Relaxed crystal structures

Hf2SnO5 (R3m), relaxed in r2SCAN+rVV10:
{"group": "R3m", "cell": {"a": 3.524, "c": 28.463}, "sites": [["Hf", "3a", 0, 0, 0], ["Hf", "3a", 0, 0, 0.4358], ["Sn", "3a", 0, 0, 0.5602], ["O", "3a", 0, 0, 0.0765], ["O", "3a", 0, 0, 0.3604], ["O", "3a", 0, 0, 0.6403], ["O", "3a", 0, 0, 0.7977], ["O", "3a", 0, 0, 0.9212]]}

Hf2SnO5 (P21/c), relaxed in r2SCAN+rVV10:
{"group": "P2_1/c", "cell": {"a": 15.1, "b": 5.191, "c": 5.291, "beta": 96.23}, "sites": [["Hf", "4e", 0.0748, 0.9597, 0.7796], ["Hf", "4e", 0.2597, 0.0379, 0.1659], ["Sn", "4e", 0.4129, 0.9713, 0.721], ["O", "4e", 0.9824, 0.7578, 0.4819], ["O", "4e", 0.1438, 0.6665, 0.6341], ["O", "4e", 0.1907, 0.3341, 0.3132], ["O", "4e", 0.3203, 0.7524, 0.4303], ["O", "4e", 0.3509, 0.2447, 0.4596]]}

Hf2SnO5 (P21/c), relaxed in r2SCAN+rVV10:
{"group": "P2_1/c", "cell": {"a": 15.883, "b": 5.213, "c": 5.271, "beta": 97.46}, "sites": [["Hf", "4e", 0.0879, 0.0403, 0.2009], ["Hf", "4e", 0.2296, 0.9605, 0.7736], ["Sn", "4e", 0.4041, 0.0319, 0.1814], ["O", "4e", 0.0241, 0.3424, 0.3349], ["O", "4e", 0.1408, 0.7574, 0.4661], ["O", "4e", 0.1764, 0.2385, 0.5052], ["O", "4e", 0.2886, 0.6506, 0.6461], ["O", "4e", 0.3482, 0.3587, 0.3123]]}

Hf2SnO5 (P21/c), relaxed in r2SCAN+rVV10:
{"group": "P2_1/c", "cell": {"a": 30.107, "b": 5.203, "c": 5.282, "beta": 96.23}, "sites": [["Hf", "4e", 0.0373, 0.9582, 0.7799], ["Hf", "4e", 0.1301, 0.0416, 0.1686], ["Hf", "4e", 0.2049, 0.9594, 0.7282], ["Hf", "4e", 0.2976, 0.0378, 0.1148], ["Sn", "4e", 0.3744, 0.9732, 0.6702], ["Sn", "4e", 0.4607, 0.0136, 0.2256], ["O", "4e", 0.991, 0.7586, 0.4824], ["O", "4e", 0.0715, 0.6609, 0.6384], ["O", "4e", 0.0959, 0.3392, 0.3101], ["O", "4e", 0.1586, 0.7587, 0.4309], ["O", "4e", 0.1764, 0.242, 0.4663], ["O", "4e", 0.2394, 0.6649, 0.5845], ["O", "4e", 0.2631, 0.3361, 0.2602], ["O", "4e", 0.3283, 0.7522, 0.3799], ["O", "4e", 0.343, 0.2441, 0.4083], ["O", "4e", 0.4958, 0.7499, 0.4973]]}

Hf2SnO5 (Pnma), relaxed in r2SCAN+rVV10:
{"group": "Pnma", "cell": {"a": 10.401, "b": 3.384, "c": 11.811}, "sites": [["Hf", "4c", 0.1281, 0.25, 0.3038], ["Hf", "4c", 0.1439, 0.25, 0.6398], ["Sn", "4c", 0.1382, 0.25, 0.9653], ["O", "4c", 0.4588, 0.25, 0.0967], ["O", "4c", 0.2134, 0.25, 0.1387], ["O", "4c", 0.2327, 0.25, 0.7986], ["O", "4c", 0.4761, 0.25, 0.7563], ["O", "4c", 0.2194, 0.25, 0.4666]]}

Hf2SnO5 (Pnma), relaxed in r2SCAN+rVV10:
{"group": "Pnma", "cell": {"a": 10.888, "b": 11.054, "c": 3.922}, "sites": [["Hf", "8d", 0.1378, 0.0676, 0.0375], ["Sn", "4c", 0.3418, 0.25, 0.5476], ["O", "4c", 0.1785, 0.25, 0.0819], ["O", "8d", 0.0434, 0.6009, 0.9273], ["O", "8d", 0.1946, 0.0507, 0.534]]}

Hf2SnO5 (P-1), relaxed in r2SCAN+rVV10:
{"group": "P-1", "cell": {"a": 6.619, "b": 7.114, "c": 11.026, "alpha": 75.9, "beta": 85.28, "gamma": 66.17}, "sites": [["Hf", "2i", 0.5747, 0.8125, 0.1276], ["Hf", "2i", 0.5949, 0.2551, 0.1823], ["Hf", "2i", 0.1298, 0.6909, 0.1657], ["Hf", "2i", 0.0804, 0.2599, 0.1175], ["Sn", "2i", 0.3533, 0.378, 0.4774], ["Sn", "2i", 0.8881, -0.0697, 0.4083], ["O", "2i", 0.794, 0.2907, 0.0292], ["O", "2i", 0.498, 0.5632, 0.1865], ["O", "2i", 0.9054, 0.1869, 0.2686], ["O", "2i", 0.2245, 0.9418, 0.1402], ["O", "2i", 0.8909, 0.6223, 0.0836], ["O", "2i", 0.4533, 0.1491, 0.0604], ["O", "2i", 0.778, 0.8951, 0.224], ["O", "2i", 0.2448, 0.3696, 0.2105], ["O", "2i", 0.5556, 0.1694, 0.3786], ["O", "2i", 0.1533, 0.6537, 0.3584]]}

Hf2SnO5 (P-1), relaxed in r2SCAN+rVV10:
{"group": "P-1", "cell": {"a": 5.198, "b": 5.12, "c": 16.167, "alpha": 88.78, "beta": 99, "gamma": 89.73}, "sites": [["Hf", "2i", 0.2693, 0.0365, 0.0675], ["Hf", "2i", 0.7177, 0.535, 0.0959], ["Hf", "2i", 0.7037, 0.9434, 0.259], ["Hf", "2i", 0.256, 0.4433, 0.2312], ["Sn", "2i", 0.2394, 0.004, 0.3967], ["Sn", "2i", 0.6934, 0.5002, 0.42], ["O", "2i", 0.9394, 0.8058, 0.0447], ["O", "2i", 0.5471, 0.2541, 0.0057], ["O", "2i", 0.0463, 0.2983, 0.1199], ["O", "2i", 0.928, 0.6802, 0.2074], ["O", "2i", 0.4396, 0.7427, 0.1583], ["O", "2i", 0.5332, 0.2326, 0.1674], ["O", "2i", 0.0342, 0.18, 0.2869], ["O", "2i", 0.4176, 0.7287, 0.3236], ["O", "2i", 0.5379, 0.241, 0.3265], ["O", "2i", 0.9088, 0.7711, 0.3698]]}

Hf2GeO5 (P21/c), no spin, relaxed in r2SCAN+rVV10:
{"group": "P2_1/c", "cell": {"a": 14.636, "b": 5.161, "c": 5.304, "beta": 97.94}, "sites": [["Hf", "4e", 0.0785, 0.9577, 0.7824], ["Hf", "4e", 0.2687, 0.0464, 0.1928], ["Ge", "4e", 0.4214, 0.9256, 0.6903], ["O", "4e", 0.9839, 0.7543, 0.4767], ["O", "4e", 0.1564, 0.6966, 0.6188], ["O", "4e", 0.1914, 0.3077, 0.3522], ["O", "4e", 0.341, 0.7132, 0.4198], ["O", "4e", 0.3508, 0.1874, 0.5351]]}

Hf2GeO5 (Pnma), no spin, relaxed in r2SCAN+rVV10:
{"group": "Pnma", "cell": {"a": 10.35, "b": 3.351, "c": 11.613}, "sites": [["Hf", "4c", 0.134, 0.25, 0.3067], ["Hf", "4c", 0.139, 0.25, 0.6445], ["Ge", "4c", 0.1505, 0.25, 0.9756], ["O", "4c", 0.4635, 0.25, 0.0945], ["O", "4c", 0.2202, 0.25, 0.1404], ["O", "4c", 0.226, 0.25, 0.807], ["O", "4c", 0.4694, 0.25, 0.7545], ["O", "4c", 0.2273, 0.25, 0.472]]}

Hf2SnO5 (Pca21), relaxed in r2SCAN+rVV10:
{"group": "Pca2_1", "cell": {"a": 5.198, "b": 29.965, "c": 5.283}, "sites": [["Hf", "4a", 0.0378, 0.2023, 0], ["Hf", "4a", 0.0406, 0.7051, 0.171], ["Hf", "4a", 0.0415, 0.3697, 0.158], ["Hf", "4a", 0.041, 0.5375, 0.3327], ["Sn", "4a", 0.0138, 0.0393, 0.0099], ["Sn", "4a", 0.0269, 0.8745, 0.0079], ["O", "4a", 0.1629, 0.4041, 0.8222], ["O", "4a", 0.1644, 0.5722, 0.6625], ["O", "4a", 0.1644, 0.2368, 0.6673], ["O", "4a", 0.1654, 0.7396, 0.5053], ["O", "4a", 0.2415, 0.6589, 0.9023], ["O", "4a", 0.2423, 0.3235, 0.4269], ["O", "4a", 0.2442, 0.1569, 0.2654], ["O", "4a", 0.2469, 0.4908, 0.5771], ["O", "4a", 0.2479, 0.8284, 0.746], ["O", "4a", 0.25, 0.9958, 0.76]]}
